Relaxed structures from a DFT study of interstitial O near the interface of amorphous HfO2 on amorphous In3GaZn2O8

They can include metastable forms and reference structures, such as a clean host or a free molecule. Learned potentials proposed many of the starting structures, and made any amorphous part.

A periodic cell (Ga10Hf40In30O161Zn20, charge +2), relaxed in r2SCAN:
261
Lattice="11 0 0 0 11 0 0 0 26.6804" pbc="T T T"
O 7.905 0.955 0.007
O 4.345 5.748 0.333
In 1.72 9.254 0.26
O 5.074 0.013 0.526
Ga 0.838 4.085 0.746
O 3.465 8.26 0.733
O 10.506 5.394 0.911
In 9.634 1.831 0.959
Zn 5.047 1.884 1.079
O 0.391 7.791 1.135
O 7.006 5.311 1.429
Zn 6.913 7.401 1.439
O 7.427 9.627 1.484
O 8.851 7.333 1.602
In 9.633 9.379 1.793
O 0.582 2.614 1.917
O 0.708 10.214 1.909
In 1.883 0.954 1.996
O 1.941 5.048 1.988
In 4.85 9.499 1.957
In 3.66 6.503 2.12
Zn 7.208 0.431 2.176
In 8.884 5.241 2.341
O 3.572 2.159 2.419
Zn 5.928 4.112 2.436
Ga 0.73 6.452 2.406
O 9.218 0.392 2.475
O 6.417 2.266 2.523
O 9.136 3.179 2.779
O 5.391 7.606 2.765
O 3.141 10.415 2.946
Zn 3.031 3.797 3.287
O 2.112 7.328 3.304
O 4.612 5.008 3.47
O 5.817 10.711 3.503
O 10.507 5.896 3.664
In 1.548 9.243 3.699
Zn 4.278 0.861 3.818
O 10.272 9.076 3.889
Zn 7.738 2.39 3.977
In 0.011 3.375 3.969
O 0.714 1.258 4.237
O 7.891 5.586 4.254
In 9.958 0.117 4.502
In 5.793 6.55 4.652
In 9.253 7.36 4.662
O 1.872 3.923 4.797
O 7.295 8.06 4.892
O 8.024 0.676 4.969
In 6.662 9.927 5.284
O 3.558 1.36 5.486
O 9.825 3.632 5.643
O 7.092 3.058 5.726
O 3.875 6.9 5.653
O 1.888 9.303 5.749
Ga 8.133 4.616 5.856
In 1.587 1.132 6.186
In 2.661 5.255 6.186
O 4.77 9.712 6.295
O 6.313 5.458 6.38
O 10.702 0.013 6.493
O 9.939 7.891 6.544
Ga 3.393 8.461 6.498
Ga 4.306 0.408 6.895
Zn 5.545 3.565 6.858
Zn 0.352 9.134 6.946
In 7.665 1.366 7.008
O 7.462 10.3 7.193
O 5.593 1.579 7.46
O 3.878 4.212 7.479
O 8.842 5.28 7.453
O 1.087 5.505 7.478
In 10.641 3.954 7.638
O 2.775 0.282 7.884
O 0.913 2.234 7.888
Ga 9.187 7.021 7.936
O 9.145 2.285 8.087
Zn 6.411 6.045 8.188
O 2.902 8.046 8.235
In 10.41 0.54 8.531
O 6.373 4.06 8.788
O 7.584 7.514 8.764
O 0.563 9.711 8.828
Zn 1.527 6.693 8.977
In 7.072 9.628 9.096
Zn 2.229 1.867 9.282
O 10.462 6.991 9.275
Zn 5.474 1.249 9.497
In 4.358 4.434 9.545
In 2.705 9.742 9.487
O 7.349 1.108 9.646
O 5.014 10.3 9.576
In 8.074 3.357 9.688
O 10.112 4.243 9.749
O 9.116 9.982 9.704
O 4.046 2.418 9.867
O 5.342 6.385 9.865
O 2.704 5.602 10.244
Ga 10.574 8.768 10.225
O 10.571 1.112 10.496
O 2.383 0.406 10.701
O 1.394 7.959 10.665
Ga 9.851 5.879 10.778
In 7.07 7.026 11.054
In 3.828 7.138 11.136
In 8.624 0.507 11.211
O 1.749 2.934 11.161
O 8.055 5.2 11.197
O 6.719 9.075 11.21
O 9.216 7.624 11.328
In 10.711 2.994 11.467
O 8.64 2.636 11.608
O 3.585 9.095 11.617
Ga 5.183 10.071 11.572
Zn 0.879 0.355 11.877
In 3.593 1.898 11.909
O 10.9 9.653 12.046
O 5.443 0.855 12.076
O 4.11 4.036 12.15
In 2.072 4.752 12.132
O 10.911 5.179 12.166
O 5.479 6.729 12.605
In 1.399 8.278 12.749
Zn 8.168 4.052 12.851
O 10.838 1.504 13.102
In 9.205 8.778 13.092
O 8.278 10.754 13.091
O 2.692 6.553 13.16
O 6.597 2.712 13.299
Ga 4.932 5.12 13.33
O 2.565 0.942 13.509
O 5.267 9.988 13.672
O 10.758 7.439 13.83
O 1.247 3.889 13.974
O 6.37 4.002 13.98
Zn 5.92 8.166 13.976
O 7.758 7.731 14.059
Hf 6.323 0.71 14.221
Zn 3.406 10.336 14.305
O 9.15 4.56 14.397
Hf 10.965 5.533 14.373
Zn 9.682 0.701 14.509
O 2.236 8.754 14.634
Hf 1.156 1.977 14.699
O 4.333 5.315 15.062
O 5.047 2.019 15.262
O 0.403 10.937 15.346
O 8.011 0.629 15.378
Hf 3.128 7.045 15.384
O 10.353 2.419 15.584
Zn 8.257 6.735 15.571
O 4.898 8.037 15.64
O 1.474 5.927 15.803
Hf 5.648 3.935 16.034
O 9.962 5.939 16.224
O 3.079 10.65 16.245
O 5.856 10.845 16.198
O 2.376 2.279 16.27
Hf 9.197 3.861 16.438
O 6.877 5.508 16.387
O 7.367 2.885 16.504
Hf 1.287 9.749 16.668
Hf 4.238 1.104 16.934
O 7.623 7.989 17.042
Hf 5.797 8.996 17.187
Hf 7.729 0.958 17.333
O 2.47 7.851 17.266
O 10.765 8.3 17.358
O 4.372 3.541 17.488
O 0.136 4.113 17.545
Hf 0.622 6.414 17.632
O 9.436 10.734 17.654
Hf 2.055 3.335 17.921
O 9.236 2.146 18.198
O 8.633 4.73 18.202
O 5.896 1.33 18.348
Hf 7.056 6.097 18.348
Hf 9.023 8.854 18.337
O 5.29 7.449 18.423
O 1.25 10.706 18.448
O 4.456 9.981 18.494
O 7.192 10.07 18.532
O 3.324 1.837 18.711
O 2.134 5.23 18.71
O 0.884 2.185 19.145
Hf 10.466 0.61 19.218
O 5.986 4.8 19.257
Hf 10.061 3.72 19.425
Hf 3.584 8.197 19.385
Hf 5.187 3.011 19.503
O 10.66 5.901 19.486
O 8.33 7.241 19.5
O 1.475 7.763 19.75
O 9.997 9.531 19.987
Hf 2.464 0.701 20.147
Hf 5.88 10.741 20.056
O 6.798 2.473 20.538
Hf 1.511 5.82 20.637
O 3.617 6.609 20.647
O 9.793 1.986 20.686
O 8.688 4.528 20.707
O 2.689 9.741 20.747
O 4.497 1.076 20.767
O 5.044 9.072 20.892
O 0.595 0.219 21.012
O 0.456 4.033 21.05
O 4.238 3.731 21.149
Hf 9.278 6.367 21.137
Hf 0.672 9.101 21.201
O 7.303 10.679 21.408
O 2.269 1.955 21.758
O 0.081 7.008 21.875
Hf 7.503 3.51 22.015
Hf 0.274 2.177 22.093
O 8.022 7.627 22.104
Hf 4.374 5.531 22.234
O 6.392 5.219 22.373
O 2.245 5.665 22.533
Hf 3.882 9.155 22.605
Hf 4.135 2.176 22.678
Hf 8.187 9.543 22.681
O 1.943 8.587 22.83
O 10.2 9.419 22.801
O 4.175 0.05 23.131
O 8.837 5.352 23.078
O 6.187 2.386 23.275
O 8.908 2.609 23.288
O 4.787 7.392 23.274
O 4.024 4.078 23.634
O 0.584 0.689 23.732
O 0.435 3.27 23.826
Hf 7.252 6.59 23.802
Hf 1.343 6.883 23.834
O 7.255 8.651 24.276
O 8.599 10.922 24.283
O 3.216 1.856 24.58
Hf 9.724 4.211 24.556
Hf 7.511 1.715 24.692
Hf 10.501 10.257 24.698
O 6.127 0.195 24.929
O 10.922 5.918 24.903
O 3.732 9.208 24.87
O 5.749 5.805 24.997
O 2.797 6.316 25.058
O 0.576 8.508 25.247
Hf 4.12 0.129 25.273
Hf 1.17 1.901 25.274
O 8.048 3.506 25.512
O 8.399 6.262 25.494
Hf 3.859 4.318 25.607
Hf 4.478 7.388 25.599
Hf 7.277 9.884 26.067
O 10.839 0.568 26.214
O 10.599 3.124 26.206
O 9.282 9.144 26.224
O 2.169 3.514 26.29
Zn 6.765 4.705 26.3
O 5.303 3.157 26.361
Hf 10.026 7.112 26.354
O 2.383 0.316 26.519
O 6.035 8.297 26.577

A periodic cell (Ga10Hf40In30O161Zn20, charge +2, net moment 2 μB), relaxed in r2SCAN:
261
Lattice="11 0 0 0 11 0 0 0 26.6804" pbc="T T T"
O 4.364 5.738 0.329
In 1.725 9.242 0.256
O 5.068 0.004 0.514
Ga 0.848 4.068 0.738
O 3.475 8.26 0.732
In 9.64 1.819 0.93
O 10.519 5.382 0.908
Zn 5.048 1.868 1.072
O 0.414 7.772 1.133
O 7.008 5.303 1.425
Zn 6.915 7.392 1.423
O 7.423 9.636 1.481
O 8.864 7.331 1.622
In 9.629 9.378 1.78
O 0.606 2.599 1.921
O 0.717 10.195 1.916
In 1.899 0.933 1.975
O 1.954 5.046 1.969
In 4.856 9.507 1.954
In 3.655 6.511 2.095
Zn 7.219 0.419 2.213
In 8.89 5.235 2.316
O 3.581 2.137 2.445
Zn 5.902 4.115 2.415
Ga 0.736 6.437 2.407
O 9.251 0.392 2.452
O 6.43 2.274 2.462
O 9.163 3.177 2.749
O 5.383 7.611 2.765
O 3.133 10.401 2.975
Zn 3.019 3.798 3.257
O 2.117 7.308 3.329
O 4.595 5.018 3.462
O 5.778 10.715 3.529
O 10.52 5.871 3.664
In 1.55 9.224 3.716
Zn 4.233 0.855 3.871
Zn 7.744 2.421 3.896
O 10.281 9.07 3.904
In 0.006 3.365 3.965
O 7.908 5.595 4.231
O 0.725 1.25 4.282
In 9.968 0.119 4.472
In 5.76 6.559 4.627
In 9.23 7.351 4.609
O 1.863 3.921 4.774
O 8.013 0.66 4.859
O 7.276 8.055 4.911
In 6.616 9.914 5.268
O 3.568 1.297 5.584
O 7.016 3.067 5.617
O 9.773 3.595 5.629
O 3.847 6.912 5.743
Ga 8.076 4.607 5.827
O 1.848 9.321 5.811
In 1.577 1.031 6.227
In 2.612 5.244 6.171
O 6.311 5.462 6.307
O 4.784 9.676 6.446
O 10.624 0.019 6.521
O 9.906 7.812 6.531
Ga 3.353 8.471 6.58
In 7.665 1.407 6.805
Zn 5.468 3.543 6.835
Zn 0.225 9.151 6.93
Ga 4.334 0.396 7.026
O 7.485 10.345 7.144
O 0.999 5.459 7.443
O 5.662 1.566 7.512
O 3.796 4.195 7.481
O 8.789 5.161 7.518
In 10.6 3.889 7.604
O 0.825 2.172 7.928
Ga 9.153 6.927 7.905
O 2.754 0.27 7.951
O 9.013 2.257 8.075
Zn 6.238 6.074 8.061
O 2.852 8.069 8.349
In 10.303 0.594 8.583
O 7.537 7.458 8.695
O 6.266 4.115 8.76
Zn 1.435 6.661 8.911
In 6.969 9.517 8.941
O 0.419 9.728 8.857
Zn 2.151 1.932 9.332
O 10.418 6.957 9.268
Zn 5.59 1.398 9.524
In 4.268 4.407 9.539
In 2.512 9.814 9.532
In 8.03 3.523 9.572
O 8.967 10.019 9.623
O 5.159 10.477 9.565
O 5.241 6.431 9.711
O 3.996 2.383 9.886
O 10.02 4.162 9.868
O 2.619 5.623 10.203
Ga 10.478 8.748 10.24
O 7.319 1.689 10.282
O 10.239 1.274 10.592
O 2.177 0.461 10.734
O 1.315 7.998 10.745
Ga 9.818 5.883 10.782
In 3.699 7.277 10.835
In 6.942 7.005 10.912
O 1.657 2.976 11.143
O 6.681 9.042 11.108
In 8.505 0.285 11.233
O 8.008 5.218 11.218
O 9.135 7.624 11.277
O 3.568 9.196 11.443
Ga 5.199 10.106 11.541
In 10.665 3.055 11.686
Zn 0.676 0.376 11.897
In 3.521 1.879 11.926
O 10.696 9.678 12.014
O 4.045 4.039 12.068
In 2.049 4.789 12.106
O 10.867 5.225 12.17
O 5.381 0.85 12.253
O 5.216 6.777 12.424
O 8.175 2.605 12.494
In 1.278 8.34 12.815
In 9.055 8.672 13.102
O 8.032 10.536 13.069
O 10.714 1.517 13.172
Ga 4.907 5.123 13.234
Zn 7.989 5.238 13.223
O 2.257 6.481 13.382
O 2.549 0.936 13.537
O 7.791 2.233 13.596
O 5.228 9.777 13.618
O 6.432 4.324 13.788
O 1.199 3.846 13.918
O 7.677 7.263 13.874
O 10.632 7.522 13.907
Zn 5.833 7.947 13.939
Hf 6.329 0.392 14.242
Zn 3.405 10.34 14.333
O 9.335 4.573 14.395
Hf 0.107 5.607 14.417
O 2.252 8.764 14.639
Hf 1.177 1.976 14.728
Zn 9.759 0.675 14.805
O 4.271 5.299 14.978
O 5.212 1.971 15.056
O 0.474 10.91 15.345
O 8.039 0.339 15.445
Hf 3.111 6.983 15.382
O 4.906 7.954 15.644
O 10.434 2.38 15.714
Zn 8.335 6.763 15.659
Hf 5.828 3.929 15.754
O 1.528 5.835 15.941
O 5.745 10.755 16.128
O 2.462 2.422 16.211
O 7.503 2.817 16.34
O 10.042 5.981 16.258
O 3.074 10.767 16.261
Hf 9.284 3.88 16.432
O 6.949 5.482 16.387
Hf 1.363 9.743 16.699
Hf 4.32 1.25 16.823
O 7.658 8.034 16.964
Hf 5.791 8.951 17.185
O 4.681 3.442 17.328
O 2.487 7.87 17.263
Hf 7.793 0.959 17.35
O 10.793 8.315 17.381
O 0.123 4.117 17.606
Hf 0.647 6.453 17.716
O 9.489 10.722 17.67
Hf 2.005 3.349 17.916
O 8.623 4.666 18.198
O 5.931 1.29 18.28
O 9.226 2.106 18.27
Hf 9.035 8.846 18.337
Hf 7.059 6.021 18.369
O 5.315 7.397 18.409
O 4.482 9.908 18.512
O 7.21 10.053 18.494
O 1.288 10.69 18.47
O 3.358 1.906 18.655
O 2.188 5.191 18.744
O 0.893 2.152 19.128
Hf 10.482 0.587 19.251
Hf 5.233 3.003 19.441
Hf 10.041 3.698 19.449
O 5.982 4.823 19.375
Hf 3.616 8.161 19.395
O 10.673 5.884 19.512
O 8.337 7.213 19.463
O 1.49 7.72 19.721
O 10.013 9.501 19.996
Hf 5.895 10.707 20.032
Hf 2.502 0.688 20.083
O 6.828 2.422 20.483
O 4.515 1.047 20.708
O 9.819 1.961 20.72
O 8.693 4.528 20.724
Hf 1.529 5.784 20.667
O 3.629 6.589 20.671
O 2.715 9.715 20.728
O 5.078 9.038 20.895
O 0.639 0.193 21.007
O 0.481 4.006 21.046
O 4.29 3.69 21.139
Hf 9.291 6.367 21.145
Hf 0.704 9.082 21.195
O 7.33 10.653 21.373
O 2.301 1.933 21.711
O 0.108 6.989 21.88
Hf 7.49 3.465 21.98
Hf 0.321 2.15 22.091
O 8.017 7.622 22.081
Hf 4.412 5.489 22.222
O 6.424 5.19 22.39
O 2.269 5.635 22.55
Hf 3.908 9.13 22.595
Hf 4.152 2.147 22.651
Hf 8.206 9.533 22.666
O 1.965 8.564 22.819
O 10.222 9.401 22.79
O 4.206 0.027 23.105
O 8.882 5.386 23.083
O 6.195 2.349 23.245
O 8.899 2.618 23.275
O 4.811 7.367 23.276
O 4.043 4.047 23.626
O 0.608 0.668 23.723
O 0.446 3.249 23.82
Hf 7.272 6.582 23.803
Hf 1.361 6.867 23.837
O 7.286 8.642 24.27
O 8.622 10.921 24.256
Hf 9.731 4.203 24.54
O 3.217 1.824 24.552
Hf 7.526 1.702 24.681
Hf 10.514 10.243 24.686
O 6.14 0.179 24.922
O 10.943 5.902 24.91
O 3.745 9.193 24.856
O 5.768 5.788 24.994
O 2.811 6.301 25.064
O 0.589 8.494 25.24
Hf 4.135 0.112 25.256
Hf 1.187 1.885 25.267
O 8.063 3.497 25.506
O 8.412 6.254 25.505
Hf 3.872 4.311 25.597
Hf 4.5 7.376 25.585
Hf 7.29 9.879 26.075
O 10.858 0.552 26.203
O 10.617 3.115 26.2
O 9.297 9.136 26.222
O 2.19 3.491 26.289
Zn 6.776 4.686 26.298
O 5.304 3.142 26.351
Hf 10.043 7.099 26.354
O 2.397 0.303 26.516
O 7.931 0.946 26.648
O 6.044 8.286 26.563

A periodic cell (Ga10Hf40In30O161Zn20), relaxed in r2SCAN:
261
Lattice="11 0 0 0 11 0 0 0 26.6804" pbc="T T T"
O 4.353 5.739 0.326
In 1.721 9.242 0.255
O 5.056 0.013 0.515
Ga 0.843 4.076 0.741
O 3.472 8.259 0.724
In 9.629 1.828 0.946
O 10.509 5.385 0.911
Zn 5.053 1.876 1.082
O 0.405 7.778 1.127
O 7.005 5.302 1.427
Zn 6.904 7.388 1.418
O 7.409 9.647 1.476
O 8.852 7.337 1.594
In 9.606 9.384 1.787
O 0.593 2.602 1.919
In 4.855 9.506 1.95
O 0.692 10.208 1.896
In 1.887 0.941 1.963
O 1.943 5.053 1.971
In 3.65 6.509 2.099
Zn 7.207 0.422 2.244
In 8.883 5.25 2.336
O 3.567 2.148 2.43
Zn 5.913 4.119 2.438
Ga 0.727 6.446 2.405
O 9.226 0.4 2.474
O 6.426 2.278 2.488
O 9.143 3.185 2.752
O 5.378 7.61 2.755
O 3.116 10.402 2.938
Zn 3.02 3.799 3.276
O 2.108 7.333 3.302
O 4.592 5.02 3.458
O 5.766 10.716 3.526
O 10.501 5.913 3.662
In 1.518 9.242 3.695
Zn 4.215 0.847 3.855
Zn 7.737 2.433 3.948
O 10.251 9.078 3.89
In 10.994 3.356 3.976
O 7.883 5.608 4.238
O 0.676 1.253 4.283
In 9.924 0.114 4.508
In 5.752 6.575 4.645
In 9.22 7.362 4.647
O 1.844 3.957 4.763
O 7.98 0.679 4.92
O 7.269 8.089 4.868
In 6.605 9.934 5.294
O 3.489 1.309 5.526
O 9.771 3.654 5.614
O 7.01 3.09 5.657
O 3.814 6.919 5.674
O 1.809 9.324 5.763
Ga 8.06 4.633 5.854
In 1.524 1.043 6.24
In 2.578 5.271 6.193
O 6.304 5.518 6.344
O 4.731 9.693 6.348
Ga 3.319 8.475 6.519
O 10.602 10.993 6.525
O 9.884 7.843 6.556
In 7.592 1.411 6.911
Zn 5.45 3.577 6.854
Ga 4.261 0.396 6.957
Zn 0.257 9.134 6.976
O 7.42 10.341 7.193
O 5.559 1.575 7.45
O 3.785 4.247 7.483
O 8.784 5.196 7.511
O 0.977 5.49 7.464
In 10.584 3.91 7.625
O 2.71 0.249 7.911
O 0.822 2.189 7.921
Ga 9.124 6.955 7.936
O 9.064 2.294 8.005
Zn 6.239 6.08 8.142
O 2.793 8.078 8.249
In 10.257 0.56 8.576
O 6.251 4.112 8.749
O 7.514 7.472 8.724
O 0.428 9.735 8.867
Zn 1.443 6.692 8.96
In 6.946 9.532 9.021
O 10.387 6.953 9.292
Zn 2.1 1.929 9.361
Zn 5.441 1.321 9.488
In 2.585 9.77 9.526
O 4.999 10.396 9.547
In 7.99 3.443 9.582
In 4.251 4.445 9.552
O 8.964 9.993 9.683
O 7.306 1.454 9.812
O 5.226 6.421 9.821
O 3.951 2.427 9.877
O 9.993 4.138 9.851
O 2.599 5.626 10.226
Ga 10.463 8.751 10.25
O 10.274 1.218 10.55
O 2.246 0.438 10.723
O 1.318 7.993 10.696
Ga 9.774 5.855 10.791
In 6.96 6.992 11.037
In 3.705 7.188 11.098
O 6.588 9.027 11.095
In 8.416 0.433 11.228
O 1.608 2.946 11.165
O 7.968 5.143 11.15
O 9.11 7.588 11.322
O 3.524 9.166 11.552
Ga 5.148 10.116 11.569
In 10.575 2.997 11.672
Zn 0.696 0.347 11.804
In 3.543 1.913 11.931
O 10.766 9.644 12.031
O 5.443 0.903 12.117
O 4.018 4.083 12.1
In 1.991 4.764 12.112
O 8.351 2.472 12.233
O 10.816 5.186 12.19
O 5.33 6.807 12.53
In 1.356 8.354 12.783
Zn 7.99 4.351 12.985
O 8.028 10.495 12.989
O 10.88 1.488 13.143
In 9.135 8.709 13.126
O 2.582 6.582 13.171
Ga 4.853 5.179 13.297
O 2.648 0.997 13.583
O 7.997 2.062 13.623
O 5.259 9.924 13.629
O 6.323 4.274 13.808
O 10.738 7.479 13.865
O 1.211 3.911 13.959
O 7.699 7.543 13.988
Zn 5.896 8.114 13.959
Hf 6.489 0.526 14.182
O 9.179 4.661 14.447
Hf 10.993 5.568 14.421
Zn 3.459 10.382 14.351
Zn 9.62 0.987 14.567
Hf 1.207 1.967 14.736
O 2.248 8.8 14.665
O 5.195 1.965 15.072
O 4.267 5.329 15.065
O 0.513 0.03 15.419
Hf 3.144 7.036 15.391
O 8.135 0.245 15.452
Zn 8.279 6.682 15.561
O 4.915 8.032 15.645
O 10.437 2.494 15.651
Hf 5.821 3.892 15.75
O 1.495 5.936 15.854
O 2.483 2.41 16.24
O 5.884 10.821 16.188
O 10.011 5.962 16.297
O 3.142 10.737 16.297
O 7.483 2.754 16.359
O 6.989 5.41 16.408
Hf 9.223 3.874 16.459
Hf 1.366 9.789 16.661
Hf 4.376 1.228 16.841
O 7.659 7.954 17.021
Hf 5.837 8.972 17.185
Hf 7.808 0.882 17.317
O 2.551 7.844 17.303
O 4.694 3.422 17.36
O 10.834 8.306 17.367
O 0.145 4.116 17.615
Hf 0.654 6.428 17.675
O 9.516 10.679 17.693
Hf 2.029 3.328 17.929
O 9.262 2.078 18.248
O 5.962 1.276 18.338
O 8.62 4.637 18.254
Hf 9.066 8.802 18.322
Hf 7.067 6.03 18.359
O 5.326 7.401 18.403
O 4.516 9.907 18.53
O 7.248 10.024 18.521
O 1.313 10.681 18.483
O 3.38 1.894 18.682
O 2.203 5.195 18.727
O 0.91 2.136 19.139
Hf 10.5 0.566 19.244
Hf 3.612 8.152 19.342
Hf 5.256 3.005 19.442
Hf 10.059 3.674 19.441
O 5.985 4.837 19.386
O 10.686 5.88 19.515
O 8.351 7.191 19.485
O 1.492 7.719 19.733
O 10.027 9.465 20.005
Hf 5.925 10.712 20.037
Hf 2.521 0.672 20.085
O 6.843 2.447 20.515
Hf 1.538 5.784 20.644
O 4.536 1.042 20.734
O 9.837 1.941 20.721
O 3.638 6.598 20.656
O 2.74 9.7 20.726
O 8.745 4.502 20.764
O 5.119 9.051 20.92
O 0.656 0.178 21.014
O 0.511 3.993 21.041
O 4.287 3.689 21.137
Hf 9.305 6.357 21.138
Hf 0.719 9.072 21.189
O 7.367 10.679 21.381
O 2.315 1.92 21.718
O 0.112 6.98 21.892
Hf 7.5 3.485 22.002
Hf 0.337 2.146 22.08
O 8.034 7.617 22.091
Hf 4.41 5.492 22.2
O 6.422 5.204 22.389
O 2.277 5.64 22.538
Hf 4.161 2.148 22.648
Hf 3.924 9.13 22.577
Hf 8.219 9.531 22.66
O 1.976 8.56 22.821
O 10.232 9.401 22.8
O 4.204 0.028 23.114
O 8.867 5.379 23.102
O 6.198 2.359 23.265
O 8.903 2.613 23.291
O 4.814 7.364 23.28
O 4.046 4.055 23.62
O 0.615 0.669 23.728
O 0.447 3.249 23.817
Hf 7.266 6.591 23.803
Hf 1.358 6.867 23.823
O 7.282 8.652 24.265
O 8.621 10.92 24.258
Hf 9.734 4.201 24.543
O 3.222 1.835 24.558
Hf 7.53 1.705 24.686
Hf 10.514 10.248 24.689
O 6.139 0.184 24.926
O 10.939 5.906 24.909
O 3.747 9.195 24.86
O 5.766 5.786 25
O 2.807 6.298 25.057
O 0.587 8.499 25.238
Hf 4.131 0.114 25.254
Hf 1.184 1.891 25.268
O 8.065 3.502 25.513
O 8.401 6.272 25.508
Hf 3.872 4.31 25.59
Hf 4.492 7.375 25.581
Hf 7.288 9.883 26.071
O 10.848 0.567 26.203
O 10.616 3.12 26.203
O 9.295 9.146 26.222
O 2.186 3.499 26.289
Zn 6.773 4.688 26.302
O 5.304 3.144 26.353
Hf 10.035 7.105 26.354
O 2.386 0.304 26.507
O 6.041 8.289 26.557
O 7.929 0.952 26.651
